Relaxed structures from a DFT study of interstitial Fe at the perfect screw dislocation in Si (Fd-3m)

They can include metastable forms and reference structures, such as a clean host or a free molecule. Learned potentials proposed many of the starting structures, and made any amorphous part.

The defect in the dipole's cell (FeSi576, charge +1, net moment 3 μB), relaxed in r2SCAN:
577
Lattice="20.3435 -18.8596 1.9249 19.8426 18.8596 -1.9245 0 0 15.3992" pbc="T T T"
Si 28.913 9.829 -0.959
Si 13.284 8.966 -0.688
Si 26.659 9.171 -0.722
Si 13.279 6.611 -0.625
Si 15.503 9.773 -0.551
Si 24.409 13.013 -0.574
Si 17.762 5.877 -0.46
Si 24.459 5.941 -0.538
Si 19.97 9.042 -0.492
Si 22.192 9.845 -0.535
Si 15.503 12.13 -0.519
Si 22.188 12.205 -0.483
Si 19.98 6.686 -0.45
Si 17.721 12.934 -0.444
Si 17.789 3.524 -0.319
Si 17.701 15.288 -0.313
Si 19.912 16.104 -0.292
Si 13.57 -0.451 0.049
Si 15.735 0.365 -0.028
Si 39.063 0.385 0.008
Si 19.852 18.456 -0.046
Si 5.597 0.441 0.08
Si 28.777 0.523 0.3
Si 24.643 -3.51 0.4
Si 13.506 -2.81 0.359
Si 5.487 2.786 0.357
Si 34.527 3.471 0.381
Si 26.867 -2.711 0.546
Si 32.308 2.643 0.499
Si 11.321 -3.697 0.643
Si 7.719 3.509 0.607
Si 11.313 -6.016 0.717
Si 7.711 5.884 0.703
Si 29.145 -6.673 0.841
Si 30.019 6.663 0.828
Si 30.023 9.026 0.922
Si 9.06 -6.672 1.044
Si 9.926 9.016 0.972
Si 9.926 6.652 1.051
Si 31.359 -5.903 1.187
Si 27.76 6.01 1.15
Si 12.161 9.76 1.193
Si 31.352 -3.527 1.284
Si 12.203 2.678 1.35
Si 27.769 3.634 1.315
Si 14.409 5.846 1.347
Si 25.533 9.868 1.262
Si 25.542 12.231 1.307
Si 6.764 -2.663 1.378
Si 16.631 6.646 1.44
Si 23.33 6.697 1.408
Si 16.624 9.003 1.391
Si 23.315 9.06 1.37
Si 18.844 9.808 1.433
Si 14.38 12.912 1.394
Si 4.544 -3.483 1.5
Si 33.584 -2.805 1.531
Si 14.424 3.487 1.493
Si 21.103 5.905 1.48
Si 18.837 12.163 1.476
Si 21.055 12.968 1.465
Si 10.286 -0.548 1.602
Si 18.909 2.733 1.639
Si 25.549 2.763 1.567
Si 21.12 3.551 1.626
Si 21.028 15.323 1.605
Si 33.476 -0.46 1.809
Si 25.498 0.407 1.849
Si 23.328 -0.389 1.925
Si 2.198 0.417 1.906
Si 12.405 0.355 1.883
Si 18.987 0.383 1.907
Si 35.7 0.358 1.908
Si 16.78 -0.433 1.955
Si 6.677 -0.338 2.027
Si 19.159 -16.123 2.178
Si 21.37 -15.306 2.2
Si 21.275 -3.544 2.211
Si 16.831 -2.786 2.187
Si 21.348 -12.952 2.331
Si 19.087 -6.702 2.338
Si 21.306 -5.898 2.35
Si 14.619 -3.59 2.29
Si 23.486 -2.731 2.26
Si 35.655 2.702 2.259
Si 4.362 3.574 2.284
Si 16.883 -12.221 2.37
Si 23.567 -12.149 2.407
Si 16.876 -9.863 2.421
Si 23.566 -9.791 2.44
Si 19.097 -9.059 2.38
Si 14.633 -5.945 2.419
Si 14.659 -13.026 2.459
Si 25.79 -6.63 2.516
Si 10.156 -2.772 2.511
Si 31.176 3.484 2.547
Si 12.417 -9.093 2.62
Si 25.786 -8.986 2.579
Si 12.417 -6.743 2.629
Si 28.042 -3.503 2.591
Si 28.028 -5.87 2.706
Si 8.814 2.868 2.655
Si 31.15 5.848 2.691
Si 28.799 0.551 2.818
Si 8.711 0.562 2.931
Si 28.894 9.828 2.899
Si 7.936 -5.862 3.037
Si 11.059 5.85 3.044
Si 32.509 -6.748 3.11
Si 28.952 2.852 3.138
Si 26.651 6.704 3.149
Si 26.667 9.068 3.144
Si 7.947 -3.493 3.155
Si 30.248 -2.774 3.23
Si 11.062 3.483 3.183
Si 13.283 6.636 3.232
Si 13.277 8.998 3.168
Si 24.432 5.927 3.335
Si 15.503 9.781 3.3
Si 22.19 9.835 3.312
Si 15.497 12.137 3.331
Si 24.405 13.006 3.27
Si 34.713 -3.592 3.449
Si 17.756 5.869 3.387
Si 19.976 6.678 3.397
Si 19.968 9.034 3.355
Si 22.187 12.194 3.361
Si 17.715 12.941 3.408
Si 3.394 -2.717 3.483
Si 15.562 2.698 3.475
Si 17.778 3.513 3.527
Si 24.437 3.578 3.471
Si 17.693 15.297 3.541
Si 36.925 -2.786 3.552
Si 22.234 2.761 3.57
Si 19.905 16.108 3.564
Si 26.768 -0.35 3.725
Si 3.242 -0.377 3.821
Si 36.876 -0.433 3.782
Si 15.605 0.355 3.83
Si 22.287 0.412 3.837
Si 39.083 0.384 3.833
Si 19.832 18.458 3.829
Si 13.38 -0.46 3.93
Si 20.098 -0.406 3.861
Si 5.407 0.437 3.899
Si 32.5 0.353 3.856
Si 22.496 -16.093 4.099
Si 18.031 -15.346 4.135
Si 17.95 -3.571 4.127
Si 20.161 -2.757 4.106
Si 30.383 -0.552 4.144
Si 24.636 -3.491 4.247
Si 13.491 -2.804 4.208
Si 5.474 2.795 4.209
Si 34.525 3.487 4.249
Si 18.007 -12.989 4.274
Si 24.688 -12.932 4.335
Si 20.228 -12.181 4.265
Si 20.221 -9.824 4.307
Si 15.756 -6.727 4.331
Si 22.438 -6.66 4.3
Si 17.974 -5.926 4.257
Si 13.539 -12.24 4.428
Si 15.76 -9.084 4.362
Si 22.444 -9.019 4.35
Si 24.661 -5.853 4.397
Si 26.858 -2.674 4.368
Si 32.306 2.678 4.39
Si 26.911 -12.151 4.507
Si 13.541 -9.888 4.499
Si 26.911 -9.796 4.52
Si 11.259 -3.526 4.457
Si 7.659 3.685 4.494
Si 11.267 -5.901 4.553
Si 7.671 6.004 4.569
Si 29.148 -6.688 4.696
Si 30.02 6.653 4.684
Si 29.141 -9.046 4.768
Si 9.93 9.025 4.824
Si 30.022 9.016 4.763
Si 9.051 -6.667 4.901
Si 9.923 6.667 4.896
Si 31.4 -6.022 5.021
Si 27.806 5.887 5.03
Si 31.413 -3.703 5.098
Si 27.806 3.514 5.15
Si 12.159 9.777 5.07
Si 25.53 9.87 5.087
Si 6.773 -2.694 5.199
Si 12.214 2.649 5.228
Si 14.409 5.832 5.194
Si 16.625 9 5.238
Si 23.312 9.067 5.224
Si 25.533 12.225 5.152
Si 4.55 -3.498 5.34
Si 14.433 3.47 5.347
Si 21.092 5.906 5.333
Si 16.631 6.641 5.289
Si 23.308 6.712 5.26
Si 18.847 9.806 5.281
Si 18.842 12.163 5.321
Si 14.382 12.913 5.254
Si 21.062 12.971 5.311
Si 33.599 -2.814 5.379
Si 25.577 2.78 5.384
Si 21.039 15.328 5.449
Si 8.692 0.532 5.452
Si 18.901 2.734 5.487
Si 21.109 3.552 5.467
Si 33.666 -0.456 5.689
Si 6.572 -0.371 5.732
Si 18.965 0.383 5.732
Si 25.685 0.436 5.666
Si 16.776 -0.436 5.759
Si 23.46 -0.379 5.765
Si 2.196 0.415 5.805
Si 35.831 0.36 5.766
Si 12.302 0.323 5.877
Si 19.166 -16.126 6.021
Si 21.378 -15.315 6.045
Si 16.824 -2.786 6.027
Si 14.614 -3.595 6.134
Si 21.288 -3.533 6.065
Si 23.504 -2.72 6.118
Si 35.681 2.7 6.103
Si 4.358 3.574 6.139
Si 21.354 -12.959 6.179
Si 16.883 -12.212 6.222
Si 19.1 -9.052 6.232
Si 19.093 -6.696 6.192
Si 21.313 -5.889 6.202
Si 14.66 -13.015 6.319
Si 23.573 -12.156 6.257
Si 16.879 -9.855 6.274
Si 23.566 -9.8 6.289
Si 14.632 -5.949 6.26
Si 12.41 -9.089 6.442
Si 25.793 -9.017 6.422
Si 12.409 -6.732 6.431
Si 25.786 -6.655 6.36
Si 28.011 -3.505 6.411
Si 8.823 2.755 6.361
Si 31.127 3.482 6.432
Si 28.011 -5.871 6.548
Si 10.164 -2.883 6.504
Si 31.138 5.851 6.55
Si 30.362 -0.581 6.665
Si 28.891 9.817 6.741
Si 10.267 -0.577 6.78
Si 7.918 -5.862 6.893
Si 30.258 -2.887 6.938
Si 11.043 5.846 6.887
Si 32.503 -6.727 7.008
Si 7.917 -3.496 7.032
Si 11.03 3.478 7.005
Si 26.649 6.73 6.954
Si 13.284 8.966 7.012
Si 26.657 9.077 6.966
Si 28.922 2.755 7.086
Si 13.28 6.611 7.075
Si 15.504 9.772 7.149
Si 24.412 13.009 7.123
Si 17.76 5.876 7.24
Si 24.438 5.926 7.166
Si 19.971 9.041 7.207
Si 22.192 9.847 7.163
Si 15.504 12.13 7.181
Si 22.188 12.205 7.215
Si 34.71 -3.593 7.305
Si 3.413 -2.718 7.325
Si 15.579 2.706 7.335
Si 24.445 3.571 7.299
Si 19.977 6.685 7.25
Si 17.722 12.933 7.256
Si 36.919 -2.784 7.413
Si 22.234 2.764 7.403
Si 17.788 3.523 7.382
Si 17.701 15.288 7.387
Si 19.913 16.103 7.408
Si 32.398 0.319 7.561
Si 22.284 0.411 7.637
Si 13.57 -0.453 7.749
Si 3.372 -0.375 7.679
Si 20.078 -0.406 7.686
Si 26.666 -0.375 7.712
Si 36.874 -0.435 7.681
Si 15.734 0.364 7.672
Si 39.063 0.385 7.708
Si 19.852 18.455 7.654
Si 5.597 0.442 7.78
Si 22.49 -16.091 7.96
Si 18.046 -15.339 7.981
Si 17.942 -3.566 7.973
Si 20.153 -2.756 7.951
Si 28.784 0.532 7.992
Si 18.014 -12.985 8.12
Si 20.232 -12.18 8.111
Si 22.438 -6.665 8.149
Si 17.966 -5.922 8.106
Si 24.644 -3.508 8.099
Si 13.505 -2.811 8.059
Si 5.487 2.786 8.057
Si 34.533 3.471 8.083
Si 24.69 -12.93 8.194
Si 20.224 -9.825 8.155
Si 15.753 -9.082 8.213
Si 22.445 -9.021 8.198
Si 15.747 -6.725 8.182
Si 24.66 -5.866 8.244
Si 26.865 -2.699 8.242
Si 32.317 2.645 8.2
Si 13.527 -12.229 8.284
Si 13.525 -9.865 8.346
Si 11.319 -3.701 8.342
Si 7.719 3.509 8.307
Si 26.905 -12.13 8.405
Si 26.909 -9.779 8.397
Si 11.308 -6.02 8.416
Si 7.711 5.884 8.403
Si 29.145 -6.673 8.541
Si 30.017 6.673 8.541
Si 29.144 -9.036 8.619
Si 30.024 9.031 8.616
Si 9.056 -6.684 8.742
Si 9.926 9.016 8.672
Si 9.926 6.652 8.75
Si 31.359 -5.903 8.887
Si 27.743 3.692 8.94
Si 27.765 6.009 8.865
Si 12.161 9.761 8.893
Si 25.543 9.853 8.936
Si 31.353 -3.528 8.984
Si 14.409 5.846 9.048
Si 25.545 12.217 8.999
Si 6.764 -2.664 9.077
Si 12.203 2.678 9.05
Si 16.632 6.646 9.141
Si 23.317 6.712 9.095
Si 16.625 9.003 9.091
Si 23.317 9.068 9.07
Si 18.845 9.808 9.132
Si 14.38 12.912 9.094
Si 4.545 -3.487 9.198
Si 33.584 -2.805 9.231
Si 25.564 2.79 9.225
Si 14.424 3.487 9.193
Si 21.1 5.903 9.181
Si 18.838 12.163 9.176
Si 21.056 12.968 9.164
Si 10.286 -0.549 9.302
Si 18.913 2.734 9.339
Si 21.125 3.547 9.314
Si 21.029 15.322 9.305
Si 33.477 -0.461 9.508
Si 25.497 0.432 9.544
Si 23.333 -0.386 9.618
Si 2.198 0.417 9.606
Si 12.405 0.354 9.583
Si 18.987 0.384 9.605
Si 35.701 0.358 9.608
Si 16.781 -0.432 9.655
Si 6.677 -0.339 9.726
Si 19.16 -16.123 9.878
Si 21.371 -15.306 9.9
Si 21.277 -3.542 9.909
Si 16.832 -2.785 9.886
Si 21.348 -12.951 10.03
Si 19.088 -6.702 10.037
Si 21.307 -5.896 10.049
Si 14.62 -3.589 9.989
Si 23.488 -2.727 9.957
Si 35.659 2.702 9.96
Si 4.362 3.575 9.983
Si 16.884 -12.22 10.069
Si 23.567 -12.149 10.107
Si 16.876 -9.862 10.121
Si 23.566 -9.791 10.14
Si 19.098 -9.058 10.079
Si 14.633 -5.944 10.118
Si 14.66 -13.026 10.158
Si 25.79 -6.629 10.215
Si 10.155 -2.773 10.21
Si 31.171 3.483 10.243
Si 12.416 -9.089 10.319
Si 25.786 -8.985 10.278
Si 12.418 -6.741 10.328
Si 28.041 -3.499 10.286
Si 28.028 -5.867 10.404
Si 8.813 2.868 10.354
Si 31.156 5.846 10.387
Si 28.801 0.559 10.518
Si 8.711 0.562 10.63
Si 28.894 9.831 10.595
Si 7.935 -5.866 10.733
Si 11.059 5.85 10.744
Si 32.508 -6.748 10.811
Si 28.924 2.87 10.759
Si 26.649 6.722 10.846
Si 26.664 9.079 10.839
Si 7.947 -3.497 10.853
Si 30.247 -2.772 10.929
Si 11.061 3.483 10.883
Si 13.283 6.636 10.931
Si 13.277 8.998 10.868
Si 24.433 5.937 11.015
Si 15.503 9.781 11
Si 22.191 9.838 11.011
Si 15.497 12.137 11.031
Si 24.407 13.003 10.961
Si 34.713 -3.592 11.149
Si 24.448 3.588 11.138
Si 17.758 5.87 11.089
Si 19.978 6.68 11.096
Si 19.969 9.036 11.055
Si 22.187 12.196 11.063
Si 17.716 12.941 11.108
Si 3.395 -2.718 11.181
Si 15.563 2.698 11.175
Si 17.779 3.513 11.225
Si 17.693 15.297 11.241
Si 36.925 -2.786 11.252
Si 22.243 2.764 11.259
Si 19.905 16.107 11.263
Si 26.767 -0.348 11.414
Si 3.242 -0.378 11.52
Si 36.876 -0.433 11.482
Si 15.606 0.356 11.53
Si 22.291 0.414 11.532
Si 39.083 0.383 11.533
Si 19.832 18.457 11.529
Si 13.38 -0.459 11.63
Si 20.101 -0.404 11.559
Si 5.407 0.436 11.598
Si 32.5 0.352 11.555
Si 22.496 -16.093 11.799
Si 18.034 -15.346 11.836
Si 17.951 -3.57 11.826
Si 20.163 -2.756 11.805
Si 30.381 -0.55 11.84
Si 24.635 -3.49 11.944
Si 13.491 -2.803 11.908
Si 5.473 2.795 11.909
Si 34.524 3.487 11.946
Si 18.009 -12.989 11.973
Si 24.688 -12.932 12.034
Si 20.229 -12.181 11.965
Si 20.221 -9.824 12.007
Si 22.444 -9.019 12.05
Si 15.756 -6.727 12.03
Si 22.438 -6.66 11.999
Si 17.974 -5.925 11.956
Si 13.543 -12.241 12.13
Si 15.76 -9.083 12.062
Si 24.66 -5.853 12.096
Si 26.855 -2.673 12.064
Si 32.304 2.677 12.081
Si 26.911 -12.151 12.206
Si 13.542 -9.888 12.197
Si 26.911 -9.796 12.219
Si 11.259 -3.525 12.157
Si 7.658 3.685 12.194
Si 11.268 -5.9 12.252
Si 7.67 6.004 12.269
Si 29.148 -6.687 12.394
Si 30.024 6.644 12.385
Si 29.14 -9.045 12.467
Si 9.93 9.025 12.523
Si 30.019 9.012 12.456
Si 9.052 -6.666 12.599
Si 9.923 6.667 12.596
Si 31.399 -6.021 12.721
Si 27.794 5.911 12.727
Si 31.411 -3.701 12.797
Si 27.81 3.474 12.814
Si 12.158 9.777 12.77
Si 25.523 9.884 12.773
Si 6.774 -2.695 12.897
Si 12.213 2.649 12.927
Si 14.408 5.833 12.894
Si 23.323 6.708 12.947
Si 16.625 9.001 12.938
Si 23.311 9.068 12.925
Si 25.531 12.238 12.853
Si 4.552 -3.5 13.037
Si 25.567 2.75 13.046
Si 14.433 3.47 13.046
Si 21.099 5.912 13.033
Si 16.631 6.642 12.99
Si 18.847 9.807 12.98
Si 18.842 12.164 13.021
Si 14.382 12.913 12.954
Si 21.062 12.972 13.012
Si 33.598 -2.814 13.079
Si 21.04 15.328 13.15
Si 8.691 0.532 13.151
Si 18.902 2.735 13.184
Si 21.111 3.558 13.151
Si 33.666 -0.456 13.388
Si 6.573 -0.371 13.431
Si 18.967 0.384 13.43
Si 25.694 0.414 13.368
Si 16.777 -0.435 13.458
Si 23.461 -0.38 13.461
Si 2.196 0.414 13.504
Si 35.83 0.36 13.466
Si 12.302 0.324 13.576
Si 19.168 -16.126 13.722
Si 21.379 -15.315 13.746
Si 16.825 -2.786 13.726
Si 14.614 -3.595 13.834
Si 21.288 -3.533 13.764
Si 23.504 -2.722 13.817
Si 35.679 2.7 13.801
Si 4.359 3.573 13.839
Si 21.355 -12.959 13.879
Si 16.887 -12.212 13.922
Si 19.101 -9.051 13.932
Si 19.093 -6.695 13.891
Si 21.313 -5.889 13.901
Si 14.666 -13.016 14.017
Si 23.574 -12.156 13.957
Si 16.879 -9.855 13.973
Si 23.566 -9.8 13.989
Si 14.632 -5.95 13.959
Si 12.409 -9.091 14.14
Si 25.793 -9.017 14.122
Si 12.408 -6.733 14.129
Si 25.786 -6.655 14.059
Si 28.009 -3.505 14.108
Si 8.822 2.755 14.061
Si 31.125 3.483 14.12
Si 28.011 -5.872 14.247
Si 10.165 -2.882 14.203
Si 31.145 5.847 14.246
Si 30.36 -0.577 14.361
Si 10.267 -0.576 14.48
Si 7.92 -5.86 14.591
Si 30.255 -2.885 14.638
Si 11.042 5.846 14.586
Si 26.662 6.839 14.63
Si 32.503 -6.727 14.708
Si 7.917 -3.494 14.732
Si 11.03 3.478 14.705
Si 28.928 2.733 14.776
Fe 26.686 4.417 14.78
Si 34.709 -3.593 15.004
Si 3.414 -2.719 15.023
Si 15.579 2.706 15.033
Si 24.435 3.53 15.009
Si 36.919 -2.784 15.112
Si 22.205 2.765 15.099
Si 32.396 0.318 15.261
Si 22.292 0.409 15.337
Si 3.372 -0.375 15.378
Si 20.079 -0.401 15.385
Si 26.665 -0.389 15.415
Si 36.874 -0.435 15.381
Si 22.49 -16.092 15.66
Si 18.045 -15.339 15.68
Si 17.943 -3.564 15.673
Si 20.156 -2.754 15.651
Si 18.015 -12.986 15.82
Si 20.233 -12.18 15.811
Si 22.437 -6.666 15.849
Si 17.967 -5.921 15.805
Si 24.69 -12.931 15.894
Si 20.224 -9.825 15.855
Si 15.754 -9.082 15.913
Si 22.445 -9.022 15.898
Si 15.747 -6.725 15.882
Si 24.66 -5.867 15.943
Si 13.533 -12.23 15.98
Si 13.525 -9.866 16.045
Si 26.905 -12.13 16.104
Si 26.908 -9.779 16.097
Si 29.144 -9.036 16.319
